Relaxed crystal structures

BaMg2O3 (C2/m), relaxed in r2SCAN:
{"group": "C2/m", "cell": {"a": 18.725, "b": 3.47, "c": 5.98, "beta": 102.71}, "sites": [["Ba", "4i", 0.5911, 0, 0.5944], ["Mg", "4i", 0.7233, 0, 0.1473], ["Mg", "4i", 0.0705, 0, 0.0888], ["O", "4i", 0.2758, 0, 0.1968], ["O", "4i", 0.6214, 0, 0.168], ["O", "4i", -0.015, 0, 0.2368]]}
